Relaxed point defects in Hf3In4O12 (P-1)

Each is one defect in a periodic cell, named by the atoms that it adds and removes. Nearby atoms may have rearranged, and its site needn't be the most stable one. Unless it was free, the lattice is the bulk crystal's, which may come from another functional.

O in place of one Hf atom (Hf14In20O61, charge +3, atomic moments summing to 2.6 μB), loosely relaxed in r2SCAN:
95
Lattice="-7.2423 -1.2727 6.1567 -6.1316 7.2568 -6.1508 2.9411 -10.9992 -6.1347" pbc="T T T"
O -3.253 -4.51 -10.23
O -1.035 -5.507 -8.697
O -3.019 -1.807 -8.678
In -2.036 -3.627 -8.576
O -4.388 -4.226 -8.05
In -5.107 -2.162 -8.133
O -5.434 1.884 -8.083
O -7.027 -2.128 -7.214
O 0.139 -8.147 -7.109
Hf -1.35 -6.593 -6.983
O -3.376 -6.742 -6.778
O -4.357 -0.638 -6.819
O -8.248 -4.566 -6.634
O -2.197 -4.388 -6.401
Hf -5.175 1.147 -6.193
Hf -4.165 -4.984 -6.084
O -6.097 -5.645 -5.796
O 0.058 -5.502 -5.84
O -7.161 0.533 -5.848
O 2.185 -9.389 -5.572
O -5.065 -3.198 -5.581
O -5.983 2.943 -5.575
Hf -7.132 -3.326 -5.391
Hf 0.045 -9.144 -5.251
Hf -0.865 -3.215 -5.296
Hf -8.019 2.844 -5.298
O -8.58 -1.84 -5.206
O -1.422 -7.737 -5.11
O -2.355 -1.685 -5.133
In -4.296 -1.691 -4.255
O -4.926 0.39 -4.273
O -3.891 -5.735 -4.207
In -5.226 4.456 -4.203
In -3.295 -7.803 -4.149
In -10.318 -1.603 -4.115
O 0.959 -7.98 -3.819
O -5.44 -8.036 -3.679
In -6.424 -6.226 -3.665
In -0.141 -6.169 -3.703
O -7.54 -4.385 -3.694
O -6.379 -1.988 -3.688
In -7.236 -0.107 -3.652
O -0.212 -10.383 -3.594
O -1.251 -4.312 -3.625
O -8.365 1.721 -3.62
O -7.305 4.083 -3.649
In -8.318 5.903 -3.632
O -4.084 -3.12 -2.565
In -4.015 1.248 -2.553
O -10.068 5.344 -2.586
In -2.018 -10.95 -2.457
O -3.182 -9.216 -2.46
O -1.943 -6.819 -2.514
In -3.023 -4.929 -2.462
O -9.097 -0.679 -2.477
O -3.032 -0.664 -2.542
O -4.956 3.075 -2.505
In -10.184 1.247 -2.403
O -11.266 3.055 -2.353
In -5.284 -9.273 -1.973
In -6.238 -3.357 -2.031
In 0.043 -3.304 -1.953
In -7.094 2.747 -1.951
O -5.606 -5.404 -1.875
O -6.358 0.704 -1.84
O -8.1 -3.401 -1.026
O -1.826 -3.284 -1.03
Hf -3.394 -1.977 -0.99
O -8.994 2.75 -1.006
Hf -9.551 -1.864 -0.864
Hf -2.34 -7.885 -0.816
Hf -10.489 4.406 -0.774
O -5.401 -1.859 -0.655
O -4.407 -7.908 -0.575
O -3.281 -5.457 -0.315
O -12.539 4.123 -0.297
O -4.624 -11.728 -0.209
O -10.445 0.494 -0.236
O -4.227 0.604 -0.245
Hf -5.226 -6.112 0.034
Hf -6.325 -0.153 0.049
O -2.946 -0.11 0.032
O -8.191 -0.76 0.259
O -6.057 -4.357 0.721
O -7.026 1.665 0.668
Hf -9.097 1.689 0.815
O -3.305 -2.787 0.99
O -10.559 3.169 1.016
O -4.895 -6.831 1.951
In -5.242 -2.868 2.022
O -5.997 -0.812 1.992
In -8.492 -1.454 2.385
O -7.401 -3.162 2.575
O -9.302 0.477 2.568
O -7.722 -0.447 4.62

O in place of one Hf atom (Hf14In20O61, charge -1, atomic moments summing to 0.9 μB), loosely relaxed in r2SCAN:
95
Lattice="-7.2423 -1.2727 6.1567 -6.1316 7.2568 -6.1508 2.9411 -10.9992 -6.1347" pbc="T T T"
O -2.961 -4.548 -10.386
O -0.988 -5.488 -8.697
O -3.088 -1.871 -8.591
In -2.26 -3.753 -8.513
O -4.462 -4.299 -8.079
O -5.368 1.971 -8.068
In -5.179 -2.22 -7.914
O -7.169 -2.133 -7.367
O 0.152 -8.161 -7.141
Hf -1.34 -6.629 -6.965
O -3.376 -6.759 -6.754
O -4.378 -0.572 -6.814
O -2.224 -4.434 -6.406
Hf -4.287 -4.945 -6.091
O -8.38 -4.422 -6.072
Hf -5.175 1.173 -6.135
O -7.171 0.681 -5.988
O -6.104 -5.851 -5.867
O 0.03 -5.531 -5.863
O -4.748 -3.094 -5.697
O 2.141 -9.232 -5.486
O -5.971 2.967 -5.517
Hf 0.064 -9.227 -5.272
Hf -0.915 -3.178 -5.333
Hf -8.026 2.789 -5.314
O -1.393 -7.739 -5.119
O -7.749 -3.689 -5.087
O -2.322 -1.632 -5.089
O -8.735 -1.276 -5.09
O -4.878 0.399 -4.264
In -3.305 -7.735 -4.195
O -4.002 -5.69 -4.171
In -4.326 -1.715 -4.202
In -5.182 4.417 -4.158
In -10.49 -1.732 -4.1
O -7.66 -4.398 -3.917
O -0.241 -10.483 -3.7
O -5.442 -8.11 -3.701
In -6.367 -6.281 -3.738
In -0.136 -6.167 -3.678
In -7.422 -0.252 -3.721
O -8.421 1.67 -3.672
In -8.343 5.882 -3.685
O 0.782 -8.03 -3.61
O -1.226 -4.29 -3.649
O -7.312 4.073 -3.625
O -6.28 -1.914 -3.42
O -3.171 -9.129 -2.578
In -2.056 -10.877 -2.508
O -1.983 -6.706 -2.526
In -2.995 -4.855 -2.455
O -4.018 -3.069 -2.46
O -2.934 -0.642 -2.467
In -10.258 1.145 -2.487
O -11.171 3.011 -2.546
O -4.965 3.054 -2.487
O -9.233 -0.716 -2.446
In -4.043 1.195 -2.45
O -10.172 5.474 -2.389
In -5.225 -9.447 -1.979
In 0.071 -3.26 -1.976
In -7.093 2.716 -1.956
O -5.769 -5.353 -1.941
In -6.179 -3.289 -1.897
O -6.468 0.674 -1.925
O -8.133 -3.385 -1.053
O -9.021 2.605 -1.07
O -1.808 -3.296 -1.007
Hf -2.343 -7.912 -0.854
Hf -3.306 -1.834 -0.859
Hf -10.422 4.138 -0.853
O -4.457 -7.833 -0.803
Hf -9.576 -1.815 -0.78
O -12.474 4.28 -0.668
O -5.332 -1.853 -0.546
O -3.388 -5.375 -0.305
O -4.237 0.625 -0.263
O -10.431 0.443 -0.239
Hf -5.273 -6.152 -0.036
Hf -0.106 -0.056 0.029
Hf -6.178 -0.045 -0.011
O -1.956 -0.677 0.227
O -8.153 -0.673 0.294
O -6.117 -4.353 0.614
O -7.008 1.715 0.618
Hf -9.057 1.567 0.832
O -10.572 3.058 0.98
O -3.34 -2.848 1.084
O -5.051 -6.901 1.88
In -5.279 -2.851 1.944
O -5.918 -0.797 1.909
O -7.372 -3.173 2.518
In -8.345 -1.36 2.5
O -9.407 0.48 2.552
O -7.365 -0.503 4.295

O in place of one Hf atom (Hf14In20O61, charge -3, atomic moments summing to 0.9 μB), loosely relaxed in r2SCAN:
95
Lattice="-7.2423 -1.2727 6.1567 -6.1316 7.2568 -6.1508 2.9411 -10.9992 -6.1347" pbc="T T T"
O -2.964 -4.5 -10.331
O -0.961 -5.607 -8.696
In -1.987 -3.629 -8.619
O -3.071 -1.834 -8.588
In -5.199 -2.103 -8.143
O -5.433 1.936 -8.06
O -4.608 -4.172 -8.007
O -7.114 -2.054 -7.376
O 0.103 -8.176 -7.161
Hf -1.381 -6.602 -6.982
O -3.426 -6.737 -6.815
O -4.419 -0.645 -6.75
O -5.458 5.366 -6.717
O -8.461 -4.743 -6.639
O -2.235 -4.403 -6.498
Hf -4.339 -5.05 -6.197
Hf -5.189 1.161 -6.128
O -6.06 -6.061 -5.912
O 0.012 -5.538 -5.858
O -7.134 0.594 -5.933
O -5.878 -3.488 -5.573
O -6.01 2.907 -5.477
O 2.127 -9.258 -5.43
O -4.56 -3.085 -5.404
Hf 0.062 -9.262 -5.31
Hf -0.939 -3.167 -5.333
Hf -8.048 2.789 -5.321
O -1.43 -7.749 -5.126
O -2.388 -1.631 -5.071
O -8.707 -1.338 -5.074
O -3.961 -5.668 -4.253
O -4.806 0.545 -4.231
In -5.225 4.431 -4.184
In -3.324 -7.759 -4.142
In -10.472 -1.719 -4.117
In -4.224 -1.488 -3.98
O -0.286 -10.42 -3.687
O -5.482 -8.017 -3.679
O 0.771 -7.976 -3.671
In -0.223 -6.158 -3.683
In -6.395 -6.148 -3.704
O -1.297 -4.291 -3.65
In -7.467 -0.233 -3.71
O -8.439 1.683 -3.667
In -8.274 5.959 -3.714
O -7.336 4.108 -3.649
O -7.459 -4.389 -3.466
O -6.178 -1.744 -3.373
O -10.061 5.349 -2.604
O -3.182 -9.183 -2.517
O -2.05 -6.715 -2.518
O -11.289 3.041 -2.504
O -5.05 3.061 -2.47
In -2.012 -10.944 -2.367
In -3.14 -4.888 -2.424
O -4.035 -3.032 -2.429
O -9.241 -0.698 -2.433
O -2.95 -0.599 -2.427
In -10.278 1.201 -2.44
In -4 1.292 -2.402
In -5.269 -9.415 -2.013
In -6.239 -3.323 -2.036
In -0.02 -3.287 -2.01
In -7.171 2.712 -1.989
O -5.463 -5.378 -1.874
O -6.534 0.68 -1.873
O -9.089 2.593 -1.121
O -1.876 -3.345 -1.013
O -8.106 -3.283 -0.943
Hf -10.609 4.316 -0.869
Hf -2.369 -7.916 -0.803
Hf -9.599 -1.784 -0.76
Hf -3.327 -1.827 -0.784
O -4.503 -7.916 -0.713
O -5.373 -1.866 -0.502
O -10.432 0.405 -0.255
O -4.264 0.607 -0.257
O -3.312 -5.553 -0.243
Hf -5.26 -6.175 0.017
Hf -6.221 -0.047 0.015
Hf -13.341 5.969 -0.004
O -8.159 -0.697 0.315
O -1.974 -0.68 0.292
O -6.14 -4.413 0.687
O -7.055 1.738 0.652
Hf -9.132 1.691 0.801
O -10.66 3.063 0.915
O -3.389 -2.955 1.009
O -5.03 -6.892 1.94
In -5.296 -2.835 1.934
O -5.969 -0.761 1.99
O -7.426 -3.15 2.493
In -8.349 -1.303 2.483
O -9.448 0.551 2.496
O -7.668 -0.492 4.328

O in place of one Hf atom (Hf14In20O61, charge -5, atomic moments summing to 0.9 μB), loosely relaxed in r2SCAN:
95
Lattice="-7.2423 -1.2727 6.1567 -6.1316 7.2568 -6.1508 2.9411 -10.9992 -6.1347" pbc="T T T"
O -2.937 -4.505 -10.407
O -0.982 -5.69 -8.765
In -2.057 -3.685 -8.643
O -3.032 -1.806 -8.617
O -5.404 1.975 -8.067
O -4.384 -4.22 -8.044
In -5.156 -2.161 -8.009
O -7.143 -1.995 -7.413
O 0.016 -8.352 -7.219
Hf -1.379 -6.654 -7.027
O -4.404 -0.471 -6.954
O -3.413 -6.678 -6.779
O -8.525 -4.671 -6.719
O -2.005 -4.501 -6.587
Hf -5.209 1.186 -6.15
Hf -4.186 -4.856 -6.038
O -7.181 0.686 -6.002
O 0.142 -5.937 -5.878
O -6.052 -5.733 -5.949
O -5.012 -2.931 -5.814
O 2.117 -9.261 -5.453
O -6.01 2.949 -5.522
Hf -8.079 2.766 -5.384
Hf 0.039 -9.264 -5.294
O -1.484 -7.888 -5.152
Hf -1.266 -3.01 -5.24
O -8.683 -1.278 -5.066
O -2.467 -1.245 -5.063
O -3.253 -3.55 -4.664
O -5 0.387 -4.281
O -4.087 -5.85 -4.174
In -5.204 4.432 -4.239
In -3.333 -7.805 -4.116
In -10.465 -1.714 -4.136
In -4.365 -1.749 -4.063
In -6.423 -6.162 -3.757
O -0.221 -10.442 -3.652
O -5.546 -8.087 -3.667
O 0.777 -8.024 -3.653
In -0.14 -6.185 -3.677
In -7.387 -0.202 -3.713
O -8.389 1.706 -3.667
O -7.336 4.107 -3.704
In -8.212 5.965 -3.686
O -1.153 -4.35 -3.642
O -7.52 -4.407 -3.418
O -6.259 -1.813 -3.228
O -2.042 -6.711 -2.556
O -11.284 3.1 -2.559
O -10.024 5.385 -2.635
O -3.236 -9.21 -2.506
In -3.111 -4.843 -2.524
O -9.196 -0.594 -2.451
In -4.139 1.185 -2.451
In -10.268 1.269 -2.466
O -5.082 3.028 -2.528
In -1.981 -10.906 -2.408
O -3.119 -0.69 -2.446
O -4.195 -3.124 -2.192
In -5.341 -9.431 -1.993
In -0.005 -3.276 -2.003
In -7.163 2.788 -1.986
O -5.612 -5.486 -1.857
In -6.344 -3.42 -1.893
O -6.438 0.732 -1.847
O -1.891 -3.336 -1.051
O -9.064 2.69 -1.11
Hf -10.548 4.425 -0.891
Hf -2.414 -7.87 -0.821
O -8.203 -3.2 -0.843
Hf -9.612 -1.673 -0.82
O -4.517 -7.959 -0.699
Hf -3.434 -1.811 -0.731
O -12.641 4.117 -0.601
O -5.509 -1.911 -0.351
O -3.358 -5.596 -0.291
O -10.489 0.536 -0.264
O -4.225 0.421 -0.168
Hf -0.012 -0.025 -0.058
Hf -5.342 -6.191 0.006
Hf -6.237 -0.029 0.061
O -1.941 -0.799 0.3
O -8.205 -0.515 0.267
O -6.346 -4.513 0.675
O -7.054 1.768 0.65
Hf -9.123 1.692 0.799
O -10.591 3.196 0.893
O -3.472 -3.057 0.98
In -5.408 -2.866 1.85
O -5.017 -6.884 1.956
O -6.041 -0.755 2.043
O -9.598 0.538 2.446
O -7.545 -3.121 2.506
In -8.492 -1.274 2.469
O -7.839 -0.521 4.321

O in place of one In atom (Hf15In19O61, charge +1, atomic moments summing to 1.7 μB), loosely relaxed in r2SCAN:
95
Lattice="-7.2423 -1.2727 6.1567 -6.1316 7.2568 -6.1508 2.9411 -10.9992 -6.1347" pbc="T T T"
O -2.89 -4.186 -10.183
O -2.34 -3.428 -9.159
O -2.985 -2.245 -8.978
O -0.909 -5.714 -8.761
In -5.223 -2.187 -8.125
O -4.724 -4.229 -8.028
O -5.457 1.906 -8.021
O -7.09 -2.151 -7.185
O 0.085 -8.157 -7.141
O -4.252 -0.68 -6.98
Hf -1.398 -6.538 -6.9
O -3.442 -6.738 -6.799
O -8.491 -4.398 -6.366
O -2.198 -4.521 -6.293
Hf -4.21 -4.926 -6.196
Hf -5.154 1.061 -6.164
O -6.172 -5.614 -5.893
O 0.082 -5.544 -5.853
O -7.095 0.425 -5.831
O 2.067 -9.214 -5.541
O -5.019 -3.148 -5.519
O -6.012 2.807 -5.481
Hf 0.02 -9.218 -5.298
Hf -7.082 -3.247 -5.29
Hf -0.928 -3.199 -5.346
Hf -8.06 2.834 -5.31
O -1.398 -7.7 -5.092
O -8.556 -1.742 -5.112
O -2.356 -1.649 -5.089
In -10.49 -1.634 -4.32
O -4.762 0.378 -4.279
In -5.193 4.401 -4.298
O -3.998 -5.72 -4.232
In -3.298 -7.763 -4.14
In -4.237 -1.696 -4.11
O -0.383 -10.389 -3.666
O -5.414 -8.09 -3.652
In -6.269 -6.216 -3.71
In -0.163 -6.163 -3.656
O -7.227 -4.378 -3.661
In -7.384 -0.158 -3.666
O -7.255 4.219 -3.717
In -8.464 5.928 -3.676
O 0.857 -8.008 -3.624
O -1.247 -4.298 -3.612
O -6.356 -1.936 -3.637
O -8.433 1.739 -3.602
O -9.236 -0.833 -2.552
O -2.002 -6.753 -2.491
In -3.082 -4.883 -2.468
In -4.009 1.266 -2.457
O -4.958 3.149 -2.522
O -10.232 5.399 -2.489
In -2.157 -10.948 -2.432
O -3.166 -9.134 -2.443
O -4.059 -3.059 -2.445
O -2.934 -0.633 -2.435
In -10.27 1.168 -2.4
O -11.276 3.011 -2.395
In -6.231 -3.373 -1.967
In -7.133 2.792 -2.001
In -5.282 -9.4 -1.939
O -5.474 -5.432 -1.857
In 0.006 -3.292 -1.935
O -6.424 0.748 -1.935
O -1.873 -3.318 -0.978
O -9.022 2.737 -1.023
O -8.057 -3.215 -0.917
Hf -2.384 -7.862 -0.806
Hf -3.327 -1.787 -0.806
Hf -10.491 4.262 -0.775
Hf -9.44 -1.755 -0.743
O -5.381 -1.818 -0.644
O -4.441 -7.974 -0.509
O -12.578 4.165 -0.36
O -3.23 -5.613 -0.25
O -10.428 0.455 -0.291
O -4.198 0.566 -0.261
Hf -5.245 -6.127 0.034
Hf -6.151 -0.037 0.012
O -8.175 -0.566 0.306
O -1.886 -0.737 0.357
O -6.98 1.739 0.638
O -6.105 -4.38 0.669
Hf -9.038 1.612 0.83
O -10.53 3.095 1.003
O -3.417 -2.91 1.069
O -5.963 -0.805 1.908
O -5 -6.851 1.97
In -5.327 -2.888 2.018
In -8.402 -1.364 2.476
O -9.431 0.516 2.532
O -7.415 -3.173 2.56
O -7.511 -0.51 4.239
Hf -7.283 -1.204 6.064

O in place of one In atom (Hf15In19O61, charge -1), loosely relaxed in r2SCAN:
95
Lattice="-7.2423 -1.2727 6.1567 -6.1316 7.2568 -6.1508 2.9411 -10.9992 -6.1347" pbc="T T T"
O -3.074 -4.231 -10.223
O -2.379 -3.384 -9.224
O -3.107 -2.174 -8.96
O -0.892 -5.661 -8.749
In -5.178 -2.195 -8.121
O -4.822 -4.267 -7.962
O -5.444 1.906 -8.036
O 0.083 -8.149 -7.181
O -7.064 -2.121 -7.193
Hf -1.38 -6.477 -7.033
O -4.259 -0.642 -6.953
O -3.436 -6.707 -6.832
O -8.477 -4.374 -6.37
Hf -4.216 -4.943 -6.165
O -2.23 -4.479 -6.249
Hf -5.139 1.1 -6.148
O 0.078 -5.529 -5.858
O -6.187 -5.646 -5.847
O -7.086 0.463 -5.828
O 2.036 -9.194 -5.573
O -5.006 -3.132 -5.521
O -5.975 2.865 -5.475
Hf -0.01 -9.178 -5.31
Hf -7.061 -3.245 -5.283
Hf -0.92 -3.22 -5.344
Hf -8.023 2.847 -5.298
O -1.411 -7.686 -5.112
O -8.552 -1.725 -5.113
O -2.352 -1.669 -5.088
O -4.746 0.395 -4.278
In -3.299 -7.753 -4.162
O -3.996 -5.728 -4.21
In -10.475 -1.726 -4.246
In -4.229 -1.682 -4.119
In -5.163 4.457 -4.138
O -0.372 -10.404 -3.702
O -5.419 -8.085 -3.657
In -0.181 -6.167 -3.68
O -7.128 -4.32 -3.665
In -7.414 -0.167 -3.676
O -7.278 4.182 -3.702
In -8.388 5.951 -3.68
O 0.809 -8.007 -3.628
In -6.369 -6.233 -3.626
O -1.244 -4.297 -3.595
O -6.334 -1.901 -3.639
O -8.444 1.729 -3.617
O -3.138 -9.136 -2.468
O -1.993 -6.746 -2.486
In -3.093 -4.89 -2.453
O -4.047 -3.05 -2.454
O -9.226 -0.822 -2.522
In -3.983 1.265 -2.456
O -5.062 3.023 -2.49
O -10.218 5.392 -2.504
In -2.132 -10.955 -2.436
O -2.928 -0.639 -2.449
In -10.27 1.148 -2.413
O -11.25 2.992 -2.422
In -6.209 -3.367 -1.971
In -7.132 2.754 -1.983
In -5.261 -9.416 -1.944
In 0.026 -3.289 -1.928
O -6.529 0.654 -1.904
O -5.439 -5.417 -1.833
O -1.864 -3.331 -0.986
O -9.016 2.736 -1.024
O -8.031 -3.223 -0.904
Hf -2.368 -7.859 -0.812
Hf -3.312 -1.796 -0.808
Hf -10.479 4.264 -0.78
Hf -9.442 -1.795 -0.747
O -4.424 -7.961 -0.567
O -5.37 -1.836 -0.627
O -12.561 4.198 -0.453
O -10.422 0.48 -0.289
O -4.214 0.567 -0.273
O -3.218 -5.606 -0.239
Hf -4.326 -12.213 -0.023
Hf -5.228 -6.148 0.047
Hf -6.169 -0.051 -0.002
O -1.882 -0.766 0.301
O -8.183 -0.606 0.316
O -6.988 1.731 0.632
O -6.082 -4.405 0.698
Hf -9.057 1.63 0.833
O -10.564 3.072 0.977
O -3.404 -2.914 1.054
O -5.969 -0.814 1.913
O -4.964 -6.918 1.955
In -5.306 -2.889 2.013
In -8.373 -1.359 2.482
O -9.42 0.511 2.52
O -7.406 -3.178 2.555
O -7.504 -0.5 4.25

O in place of one In atom (Hf15In19O61, charge -3), loosely relaxed in r2SCAN:
95
Lattice="-7.2423 -1.2727 6.1567 -6.1316 7.2568 -6.1508 2.9411 -10.9992 -6.1347" pbc="T T T"
O -3.225 -4.75 -10.502
O -0.843 -5.717 -8.692
O -3.14 -1.71 -8.419
In -5.134 -2.166 -8.055
O -5.398 1.86 -8.04
O -4.767 -4.253 -7.906
O 0.168 -8.195 -7.13
O -7.031 -2.018 -7.125
Hf -1.386 -6.507 -6.962
O -3.445 -6.744 -6.746
O -8.351 -4.366 -6.564
O -4.459 -0.703 -6.501
O -2.25 -4.522 -6.194
Hf -4.252 -4.961 -6.106
Hf -5.183 1.164 -6.091
Hf -10.333 -4.988 -6.045
O -7.17 0.649 -5.891
O -6.142 -5.858 -5.801
O 0.063 -5.484 -5.849
O 2.218 -9.18 -5.467
O -5.988 2.978 -5.506
O -5.136 -3.26 -5.393
Hf -0.896 -3.218 -5.36
Hf 0.12 -9.308 -5.325
Hf -7.232 -3.093 -5.319
Hf -8.026 2.863 -5.297
O -8.605 -1.501 -5.159
O -1.368 -7.733 -5.127
O -2.389 -1.742 -5.091
In -3.268 -7.779 -4.198
In -4.313 -1.637 -4.203
O -4.012 -5.759 -4.142
O -4.988 0.471 -4.138
In -5.177 4.431 -4.062
O -8.6 -3.912 -4.021
In -10.386 -1.823 -4.009
O -0.299 -10.475 -3.668
O -5.394 -8.174 -3.676
In -0.142 -6.206 -3.707
In -7.39 -0.1 -3.685
O -8.516 1.69 -3.709
In -8.221 5.931 -3.666
O 0.773 -8.072 -3.632
In -6.367 -6.356 -3.632
O -7.263 -4.401 -3.629
O -1.187 -4.295 -3.582
O -6.426 -1.924 -3.619
O -7.374 4.006 -3.573
In -2.078 -11.011 -2.485
O -3.046 -9.155 -2.509
O -1.962 -6.703 -2.531
In -3.052 -4.83 -2.486
O -4.069 -3.027 -2.492
O -2.985 -0.638 -2.54
In -10.264 1.102 -2.455
O -11.229 2.926 -2.513
O -10.106 5.303 -2.544
O -9.142 -0.713 -2.44
In -3.99 1.275 -2.402
O -5.06 3.031 -2.4
In -5.202 -9.473 -1.955
In 0.054 -3.29 -1.977
O -5.586 -5.385 -1.867
In -6.2 -3.323 -1.924
O -6.598 0.655 -1.864
In -7.141 2.717 -1.894
O -9.061 2.6 -1.051
O -1.83 -3.234 -1.007
Hf -2.376 -7.788 -0.877
O -4.421 -7.855 -0.785
O -7.98 -3.196 -0.829
Hf -9.597 -1.878 -0.757
Hf -3.281 -1.724 -0.836
Hf -10.451 4.195 -0.844
O -12.491 4.278 -0.72
O -5.332 -1.814 -0.632
O -3.286 -5.478 -0.324
O -10.45 0.373 -0.266
O -4.303 0.635 -0.277
Hf -5.225 -6.16 0.012
Hf -6.221 -0.075 0.005
O -1.99 -0.416 0.123
O -8.204 -0.616 0.388
O -7.009 1.723 0.613
O -6.024 -4.406 0.694
Hf -9.081 1.546 0.83
O -3.322 -2.806 1.018
O -10.614 2.992 0.956
O -4.975 -7.017 1.894
O -5.918 -0.837 1.907
In -5.24 -2.892 1.986
O -7.382 -3.181 2.488
In -8.366 -1.372 2.507
O -9.48 0.492 2.539
O -7.492 -0.51 4.264

O in place of one In atom (Hf15In19O61, charge -5), loosely relaxed in r2SCAN:
95
Lattice="-7.2423 -1.2727 6.1567 -6.1316 7.2568 -6.1508 2.9411 -10.9992 -6.1347" pbc="T T T"
O -3.102 -4.636 -10.51
O -3.042 -1.785 -8.778
O -0.774 -5.733 -8.68
In -5.052 -2.183 -8.188
O -5.475 1.845 -8.157
O -4.727 -4.261 -7.977
O 0.108 -8.394 -7.256
O -6.973 -2.186 -7.223
Hf -1.273 -6.661 -7.009
O -3.405 -6.641 -6.877
O -4.418 -0.624 -6.776
O -2.842 -2.979 -6.484
O -8.495 -4.347 -6.448
Hf -3.902 -4.728 -6.2
Hf -5.188 1.174 -6.205
Hf -6.127 7.251 -6.147
O 0.429 -6.112 -5.904
O -6.219 -5.526 -5.875
O -1.784 -5.015 -5.893
O -7.19 0.565 -5.934
O 2.14 -9.178 -5.57
O -6.003 2.969 -5.556
Hf 0.063 -9.338 -5.351
Hf -7.065 -3.343 -5.299
O -5.072 -3.234 -5.337
Hf -1.111 -3.109 -5.324
Hf -8.042 2.913 -5.326
O -1.438 -7.884 -5.17
O -8.519 -1.722 -5.161
O -2.303 -1.32 -4.934
In -3.316 -7.749 -4.255
O -4.006 -5.708 -4.272
O -4.91 0.456 -4.289
In -10.446 -1.738 -4.195
In -4.265 -1.609 -4.208
In -5.154 4.493 -4.099
In -0.292 -6.192 -3.807
O -0.311 -10.47 -3.686
O -5.389 -8.1 -3.691
O 0.744 -8.026 -3.686
In -6.384 -6.236 -3.718
In -7.432 -0.155 -3.722
O -8.404 1.733 -3.661
O -7.347 4.095 -3.653
In -8.248 5.957 -3.704
O -7.321 -4.339 -3.628
O -6.361 -1.9 -3.64
O -1.299 -4.242 -3.512
O -3.056 -9.195 -2.585
O -10.178 5.372 -2.562
In -2.123 -11.028 -2.506
O -2.034 -6.754 -2.547
In -3.168 -4.899 -2.472
O -4.034 -3.007 -2.496
O -3.016 -0.591 -2.47
In -4.055 1.238 -2.465
O -11.215 2.943 -2.54
O -5.065 3.026 -2.511
O -9.156 -0.732 -2.428
In -10.214 1.133 -2.434
In -5.221 -9.441 -1.979
In -6.189 -3.379 -2.037
In 0.035 -3.296 -1.994
O -6.48 0.667 -1.962
O -5.456 -5.416 -1.9
In -7.122 2.767 -1.949
O -9.015 2.773 -1.049
Hf -2.254 -7.979 -0.907
O -1.812 -3.116 -0.927
Hf -9.583 -2.165 -0.93
O -4.278 -7.924 -0.761
O -7.829 -3.146 -0.786
Hf -3.353 -1.705 -0.822
O -12.503 4.278 -0.767
Hf -10.44 4.303 -0.837
O -5.393 -1.892 -0.604
O -3.313 -5.347 -0.299
O -4.332 0.515 -0.261
O -10.605 0.729 -0.299
Hf -6.306 -0.108 -0.064
Hf -5.208 -6.215 0.009
O -8.308 -0.479 0.213
O -2.032 -0.47 0.208
O -7.014 1.745 0.537
O -6.231 -4.635 0.744
Hf -9.088 1.596 0.787
O -10.562 3.184 0.977
O -3.403 -2.814 1.056
O -4.722 -6.922 1.859
In -5.337 -2.953 1.919
O -6.025 -0.851 1.862
In -8.371 -1.297 2.432
O -7.404 -3.169 2.496
O -9.489 0.552 2.474
O -7.521 -0.493 4.204

O in place of one In atom (Hf15In19O61, charge +2, atomic moments summing to 0.9 μB), loosely relaxed in r2SCAN:
95
Lattice="-7.2423 -1.2727 6.1567 -6.1316 7.2568 -6.1508 2.9411 -10.9992 -6.1347" pbc="T T T"
O -2.835 -4.201 -10.176
O -2.256 -3.432 -9.201
O -2.922 -2.293 -8.99
O -0.902 -5.712 -8.752
In -5.229 -2.181 -8.143
O -4.705 -4.212 -8.034
O -5.45 1.901 -8.028
O -7.09 -2.15 -7.179
O 0.091 -8.163 -7.137
O -4.251 -0.693 -6.991
Hf -1.394 -6.553 -6.902
O -3.445 -6.738 -6.798
O -2.205 -4.51 -6.295
O -8.503 -4.389 -6.33
Hf -4.199 -4.928 -6.193
Hf -5.162 1.05 -6.172
O -6.195 -5.578 -5.86
O 0.076 -5.542 -5.859
O -7.106 0.426 -5.83
O 2.081 -9.221 -5.531
O -5.032 -3.152 -5.51
O -6.014 2.793 -5.486
Hf 0.027 -9.224 -5.3
Hf -7.087 -3.213 -5.344
Hf -0.934 -3.188 -5.346
Hf -8.065 2.824 -5.311
O -1.39 -7.703 -5.09
O -8.552 -1.729 -5.116
O -2.358 -1.639 -5.086
In -10.493 -1.607 -4.343
O -4.788 0.346 -4.278
In -5.186 4.369 -4.303
O -4.005 -5.715 -4.228
In -3.29 -7.76 -4.141
In -4.232 -1.71 -4.098
O -0.385 -10.385 -3.658
O -5.401 -8.1 -3.652
In -6.279 -6.238 -3.724
In -0.159 -6.163 -3.665
In -7.378 -0.173 -3.662
O -7.247 4.22 -3.717
In -8.476 5.918 -3.666
O 0.875 -8.006 -3.628
O -7.348 -4.381 -3.636
O -1.243 -4.296 -3.618
O -6.371 -1.993 -3.628
O -8.434 1.731 -3.601
O -9.251 -0.841 -2.565
O -1.998 -6.75 -2.5
In -3.062 -4.869 -2.481
In -4.015 1.253 -2.461
O -4.953 3.142 -2.519
O -10.236 5.413 -2.467
In -2.17 -10.945 -2.448
O -3.163 -9.128 -2.434
O -4.063 -3.06 -2.431
O -2.93 -0.638 -2.431
In -10.276 1.168 -2.406
O -11.272 3.016 -2.39
In -7.135 2.788 -2.001
In -5.282 -9.405 -1.942
O -5.536 -5.409 -1.886
In -6.221 -3.345 -1.905
In 0.009 -3.294 -1.931
O -6.419 0.739 -1.94
O -1.87 -3.317 -0.974
O -9.022 2.743 -1.012
O -8.067 -3.201 -0.921
Hf -2.401 -7.838 -0.814
Hf -3.318 -1.781 -0.794
Hf -10.492 4.256 -0.767
Hf -9.444 -1.735 -0.736
O -5.37 -1.809 -0.629
O -4.453 -7.966 -0.513
O -12.572 4.16 -0.351
O -3.243 -5.609 -0.278
O -10.431 0.447 -0.289
O -4.189 0.56 -0.259
Hf -5.262 -6.117 0.018
Hf -6.144 -0.026 0.018
O -8.173 -0.549 0.307
O -1.884 -0.731 0.377
O -6.11 -4.365 0.645
O -6.971 1.746 0.634
Hf -9.026 1.602 0.831
O -10.515 3.104 1.021
O -3.414 -2.912 1.081
O -5.965 -0.811 1.907
O -5.008 -6.826 1.951
In -5.328 -2.891 2.021
In -8.403 -1.368 2.476
O -9.434 0.51 2.535
O -7.413 -3.177 2.561
O -7.494 -0.512 4.236
Hf -7.29 -1.213 6.057
